Relaxed structures from a DFT study of Ti at the Σ3 (111)[1-10] symmetric tilt grain boundary in bcc W

They can include metastable forms and reference structures, such as a clean host or a free molecule. Learned potentials proposed many of the starting structures, and made any amorphous part.

A slab (1 Ti and 119 W atoms), relaxed in r2SCAN with the first 20 atoms held:
120
Lattice="8.9633 0 0 4.4816 7.7624 0 0 0 39.32" pbc="T T F"
W 2.237 1.299 18.134
W 6.719 1.299 18.134
W 4.478 5.181 18.134
W 8.96 5.181 18.134
W 4.478 2.593 18.867
W 8.96 2.593 18.867
W 6.719 6.474 18.867
W 11.2 6.474 18.867
W 4.478 0.006 20.116
W 8.959 0.006 20.116
W 6.719 3.887 20.116
W 11.2 3.887 20.116
W 4.478 2.593 21.348
W 8.96 2.593 21.348
W 6.719 6.474 21.348
W 11.2 6.474 21.348
W 2.237 1.299 22.105
W 6.719 1.299 22.105
W 4.478 5.181 22.105
W 8.96 5.181 22.105
Ti 8.96 0.001 6.354
W 6.739 3.892 6.482
W 11.18 3.892 6.481
W 8.96 7.738 6.481
W 2.264 1.31 7.229
W 6.692 1.31 7.229
W 4.478 5.146 7.227
W 8.96 5.177 7.226
W 8.96 2.56 7.932
W 6.693 6.484 7.934
W 11.226 6.484 7.934
W 4.478 2.588 7.957
W 8.96 0.002 8.97
W 6.73 3.889 8.976
W 11.19 3.889 8.976
W 8.96 7.752 8.977
W 2.241 1.298 9.856
W 6.716 1.298 9.856
W 4.478 5.174 9.856
W 8.96 5.178 9.861
W 4.478 2.591 10.796
W 8.96 2.596 10.799
W 6.723 6.47 10.8
W 11.197 6.47 10.8
W 4.478 0.004 11.713
W 8.96 0.004 11.685
W 6.72 3.886 11.712
W 11.199 3.886 11.712
W 2.236 1.297 12.634
W 6.72 1.297 12.634
W 4.478 5.18 12.635
W 8.96 5.179 12.639
W 4.478 2.592 13.528
W 8.96 2.586 13.526
W 6.714 6.476 13.527
W 11.206 6.476 13.527
W 4.478 0.004 14.461
W 8.96 0.005 14.462
W 6.718 3.885 14.461
W 11.201 3.885 14.461
W 2.238 1.299 15.364
W 6.718 1.299 15.364
W 4.478 5.178 15.363
W 8.96 5.179 15.36
W 4.478 2.592 16.259
W 8.96 2.594 16.26
W 6.719 6.473 16.26
W 11.2 6.473 16.26
W 4.478 0.004 17.217
W 8.96 0.005 17.215
W 6.719 3.887 17.217
W 11.2 3.887 17.216
W 4.478 0.006 23.009
W 8.96 0.006 23.01
W 6.719 3.887 23.009
W 11.201 3.887 23.009
W 4.478 2.593 23.971
W 8.96 2.593 23.971
W 6.719 6.474 23.971
W 11.2 6.474 23.971
W 2.237 1.299 24.852
W 6.719 1.299 24.852
W 4.478 5.18 24.852
W 8.96 5.18 24.851
W 4.478 0.004 25.767
W 8.96 0.004 25.767
W 6.719 3.886 25.767
W 11.2 3.886 25.767
W 4.478 2.592 26.68
W 8.96 2.592 26.68
W 6.719 6.473 26.68
W 11.2 6.473 26.68
W 2.237 1.3 27.598
W 6.719 1.3 27.598
W 4.478 5.181 27.598
W 8.96 5.181 27.598
W 4.478 0.006 28.522
W 8.96 0.006 28.522
W 6.719 3.887 28.522
W 11.201 3.887 28.522
W 4.478 2.593 29.453
W 8.96 2.593 29.453
W 6.719 6.474 29.453
W 11.2 6.474 29.453
W 2.237 1.298 30.334
W 6.719 1.298 30.334
W 4.478 5.179 30.334
W 8.96 5.179 30.334
W 4.478 0.004 31.383
W 8.96 0.004 31.383
W 6.719 3.885 31.383
W 11.201 3.885 31.383
W 4.478 2.591 32.097
W 8.96 2.591 32.097
W 6.719 6.472 32.097
W 11.2 6.472 32.097
W 2.237 1.297 32.825
W 6.719 1.297 32.825
W 4.478 5.178 32.825
W 8.96 5.178 32.825

A slab (1 Ti and 119 W atoms), relaxed in r2SCAN with the first 20 atoms held:
120
Lattice="8.9633 0 0 4.4816 7.7624 0 0 0 39.32" pbc="T T F"
W 2.237 1.299 18.134
W 6.719 1.299 18.134
W 4.478 5.181 18.134
W 8.96 5.181 18.134
W 4.478 2.593 18.867
W 8.96 2.593 18.867
W 6.719 6.474 18.867
W 11.2 6.474 18.867
W 4.478 0.006 20.116
W 8.959 0.006 20.116
W 6.719 3.887 20.116
W 11.2 3.887 20.116
W 4.478 2.593 21.348
W 8.96 2.593 21.348
W 6.719 6.474 21.348
W 11.2 6.474 21.348
W 2.237 1.299 22.105
W 6.719 1.299 22.105
W 4.478 5.181 22.105
W 8.96 5.181 22.105
W 4.479 0.012 6.487
W 2.25 3.872 6.487
W 6.709 3.871 6.487
W 13.443 7.761 6.473
W 2.212 1.278 7.212
W 6.746 1.278 7.212
W 4.479 5.204 7.21
W 8.961 5.174 7.195
Ti 4.479 2.588 7.869
W 8.961 2.588 7.947
W 6.72 6.468 7.947
W 11.201 6.468 7.947
W 8.961 0 8.982
W 6.726 3.886 8.972
W 11.195 3.886 8.972
W 8.961 7.756 8.972
W 8.96 5.177 9.841
W 2.246 1.299 9.858
W 6.712 1.299 9.858
W 4.479 5.167 9.858
W 4.479 2.59 10.799
W 8.96 2.587 10.801
W 6.716 6.473 10.801
W 11.204 6.473 10.801
W 8.96 0.004 11.713
W 6.725 3.888 11.711
W 11.196 3.887 11.711
W 8.96 7.761 11.71
W 2.238 1.297 12.638
W 6.719 1.297 12.638
W 4.479 5.178 12.637
W 8.96 5.178 12.634
W 4.479 2.592 13.52
W 8.96 2.59 13.529
W 6.718 6.473 13.529
W 11.202 6.473 13.529
W 4.479 0.003 14.459
W 8.96 0.003 14.46
W 6.72 3.886 14.46
W 11.201 3.886 14.46
W 2.239 1.299 15.364
W 6.718 1.299 15.364
W 4.478 5.177 15.364
W 8.96 5.179 15.363
W 4.478 2.592 16.26
W 8.96 2.592 16.259
W 6.719 6.474 16.259
W 11.201 6.474 16.259
W 4.478 0.005 17.217
W 8.96 0.005 17.216
W 6.72 3.887 17.218
W 11.2 3.887 17.217
W 4.478 0.006 23.009
W 8.96 0.006 23.009
W 6.719 3.887 23.009
W 11.2 3.887 23.009
W 4.478 2.593 23.97
W 8.96 2.593 23.971
W 6.719 6.474 23.971
W 11.2 6.474 23.971
W 2.237 1.299 24.851
W 6.719 1.299 24.851
W 4.478 5.18 24.851
W 8.96 5.18 24.851
W 4.478 0.005 25.766
W 8.959 0.005 25.766
W 6.719 3.886 25.766
W 11.2 3.886 25.766
W 4.478 2.593 26.68
W 8.959 2.593 26.679
W 6.719 6.474 26.679
W 11.2 6.474 26.679
W 2.237 1.3 27.597
W 6.719 1.3 27.597
W 4.478 5.181 27.597
W 8.959 5.181 27.597
W 4.478 0.006 28.521
W 8.959 0.006 28.521
W 6.718 3.887 28.521
W 11.2 3.887 28.521
W 4.478 2.593 29.453
W 8.959 2.593 29.452
W 6.718 6.474 29.453
W 11.2 6.474 29.453
W 2.237 1.298 30.333
W 6.718 1.298 30.333
W 4.478 5.179 30.333
W 8.959 5.179 30.333
W 4.478 0.004 31.382
W 8.959 0.004 31.382
W 6.718 3.885 31.382
W 11.2 3.885 31.382
W 4.478 2.591 32.096
W 8.959 2.591 32.096
W 6.718 6.473 32.096
W 11.2 6.473 32.096
W 2.237 1.297 32.824
W 6.718 1.297 32.824
W 4.478 5.179 32.824
W 8.959 5.179 32.824

A slab (1 Ti and 120 W atoms), relaxed in r2SCAN with the first 20 atoms held:
121
Lattice="8.9633 0 0 4.4816 7.7624 0 0 0 39.32" pbc="T T F"
W 2.237 1.299 18.134
W 6.719 1.299 18.134
W 4.478 5.181 18.134
W 8.96 5.181 18.134
W 4.478 2.593 18.867
W 8.96 2.593 18.867
W 6.719 6.474 18.867
W 11.2 6.474 18.867
W 4.478 0.006 20.116
W 8.959 0.006 20.116
W 6.719 3.887 20.116
W 11.2 3.887 20.116
W 4.478 2.593 21.348
W 8.96 2.593 21.348
W 6.719 6.474 21.348
W 11.2 6.474 21.348
W 2.237 1.299 22.105
W 6.719 1.299 22.105
W 4.478 5.181 22.105
W 8.96 5.181 22.105
W 4.472 0.006 6.488
W 8.953 0.006 6.487
W 6.712 3.887 6.488
W 11.194 3.887 6.488
W 2.231 1.301 7.21
W 6.713 1.301 7.21
W 4.472 5.182 7.21
W 8.953 5.182 7.21
W 4.472 2.594 7.911
W 8.954 2.594 7.911
W 6.713 6.475 7.911
W 11.194 6.475 7.911
W 4.473 0.007 8.975
W 8.954 0.007 8.975
W 6.713 3.889 8.975
W 11.195 3.889 8.975
W 2.232 1.302 9.851
W 6.714 1.302 9.851
W 4.473 5.183 9.851
W 8.954 5.183 9.851
W 4.473 2.597 10.794
W 8.955 2.597 10.794
W 6.714 6.478 10.794
W 11.196 6.478 10.794
W 4.474 0.01 11.71
W 8.955 0.01 11.71
W 6.715 3.891 11.71
W 11.196 3.891 11.71
W 2.233 1.301 12.637
W 6.715 1.301 12.637
W 4.474 5.182 12.636
W 8.956 5.182 12.637
W 4.475 2.595 13.528
W 8.956 2.595 13.528
W 6.716 6.477 13.528
W 11.197 6.477 13.528
W 4.475 0.007 14.46
W 8.957 0.007 14.46
W 6.716 3.888 14.46
W 11.198 3.888 14.459
W 2.235 1.301 15.364
W 6.717 1.301 15.364
W 4.476 5.182 15.364
W 8.958 5.182 15.364
W 4.477 2.594 16.259
W 8.958 2.594 16.259
W 6.717 6.475 16.259
W 11.199 6.475 16.259
W 4.477 0.007 17.217
W 8.959 0.006 17.216
W 6.718 3.887 17.217
W 11.2 3.887 17.216
W 4.478 0.006 23.012
W 8.96 0.006 23.008
W 6.719 3.887 23.013
W 11.202 3.887 23.013
W 4.479 2.593 23.969
W 8.96 2.595 23.968
W 6.721 6.473 23.967
W 11.2 6.473 23.967
W 2.237 1.298 24.857
W 6.721 1.298 24.857
W 4.479 5.181 24.857
W 8.961 5.181 24.859
W 4.479 0.008 25.765
W 8.961 0.005 25.759
W 6.719 3.885 25.765
W 11.204 3.885 25.765
W 4.48 2.593 26.686
W 8.961 2.597 26.691
W 6.724 6.472 26.692
W 11.199 6.472 26.692
W 2.238 1.3 27.599
W 6.723 1.3 27.599
W 4.48 5.183 27.599
W 8.962 5.182 27.593
W 4.481 0.01 28.528
W 8.962 0.007 28.507
W 6.72 3.887 28.528
W 11.204 3.887 28.528
W 4.481 2.595 29.45
W 8.962 2.609 29.439
W 6.734 6.468 29.439
W 11.191 6.468 29.439
W 2.235 1.297 30.356
W 6.727 1.297 30.356
W 4.481 5.187 30.356
W 8.963 5.181 30.362
W 8.963 0.006 31.224
W 4.481 0.006 31.356
W 6.722 3.886 31.356
W 11.203 3.887 31.356
W 4.481 2.595 32.1
W 8.963 2.589 32.137
W 6.718 6.477 32.137
W 11.208 6.477 32.137
W 2.253 1.306 32.891
W 6.71 1.306 32.891
W 4.481 5.169 32.892
W 8.963 5.181 32.881
Ti 8.963 0.005 33.764
